Relaxed crystal structures

YbPtZn (Pnma), relaxed in r2SCAN:
{"group": "Pnma", "cell": {"a": 6.937, "b": 4.199, "c": 7.867}, "sites": [["Yb", "4c", 0.0241, 0.25, 0.188], ["Pt", "4c", 0.2717, 0.25, 0.8863], ["Zn", "4c", 0.1523, 0.25, 0.5704]]}

CaPtZn (Pnma), relaxed in r2SCAN:
{"group": "Pnma", "cell": {"a": 7.097, "b": 4.351, "c": 7.634}, "sites": [["Ca", "4c", 0.0114, 0.25, 0.1908], ["Pt", "4c", 0.2887, 0.25, 0.8974], ["Zn", "4c", 0.162, 0.25, 0.5772]]}

K2Pt7 (R-3m), relaxed in r2SCAN:
{"group": "R-3m", "cell": {"a": 5.47, "c": 39.394}, "sites": [["K", "6c", 0, 0, 0.0533], ["K", "6c", 0, 0, 0.1505], ["Pt", "3b", 0, 0, 0.5], ["Pt", "6c", 0, 0, 0.278], ["Pt", "6c", 0, 0, 0.387], ["Pt", "9e", 0.5, 0, 0], ["Pt", "18h", 0.4996, 0.5004, 0.1096]]}

BaPt3 (R-3m), relaxed in r2SCAN:
{"group": "R-3m", "cell": {"a": 5.618, "c": 26.79}, "sites": [["Ba", "3a", 0, 0, 0], ["Ba", "6c", 0, 0, 0.1404], ["Pt", "3b", 0, 0, 0.5], ["Pt", "6c", 0, 0, 0.3317], ["Pt", "18h", 0.5002, 0.4998, 0.0809]]}

BaPt3 (R-3m), relaxed in r2SCAN:
{"group": "R-3m", "cell": {"a": 4.576, "c": 16.299}, "sites": [["Ba", "3a", 0, 0, 0], ["Pt", "3b", 0, 0, 0.5], ["Pt", "6c", 0, 0, 0.182]]}

CsPt2Au (R-3m), relaxed in r2SCAN:
{"group": "R-3m", "cell": {"a": 4.605, "c": 19.005}, "sites": [["Cs", "3a", 0, 0, 0], ["Au", "3b", 0, 0, 0.5], ["Pt", "6c", 0, 0, 0.1714]]}

Cs2Pt7 (P6/m), relaxed in r2SCAN:
{"group": "P6/m", "cell": {"a": 6.919, "c": 6.467}, "sites": [["Cs", "2d", "1/3", "2/3", 0.5], ["Pt", "1a", 0, 0, 0], ["Pt", "6j", 0.1419, 0.4277, 0]]}

CsPt2Ag (R-3m), relaxed in r2SCAN:
{"group": "R-3m", "cell": {"a": 4.608, "c": 19.05}, "sites": [["Cs", "3a", 0, 0, 0], ["Ag", "3b", 0, 0, 0.5], ["Pt", "6c", 0, 0, 0.1709]]}

CsPt2Au (P63/mmc), relaxed in r2SCAN:
{"group": "P6_3/mmc", "cell": {"a": 4.605, "c": 12.682}, "sites": [["Cs", "2c", "1/3", "2/3", 0.25], ["Au", "2a", 0, 0, 0], ["Pt", "4f", "1/3", "2/3", 0.9933]]}

CsPt2Au (C2/m), relaxed in r2SCAN:
{"group": "C2/m", "cell": {"a": 7.965, "b": 13.822, "c": 6.852, "beta": 112.69}, "sites": [["Cs", "2d", 0, 0.5, 0.5], ["Cs", "4h", 0, 0.1824, 0.5], ["Au", "2a", 0, 0, 0], ["Au", "4i", 0.3247, 0, 0.9736], ["Pt", "4g", 0, 0.3304, 0], ["Pt", "8j", 0.3268, 0.3304, 0.981]]}
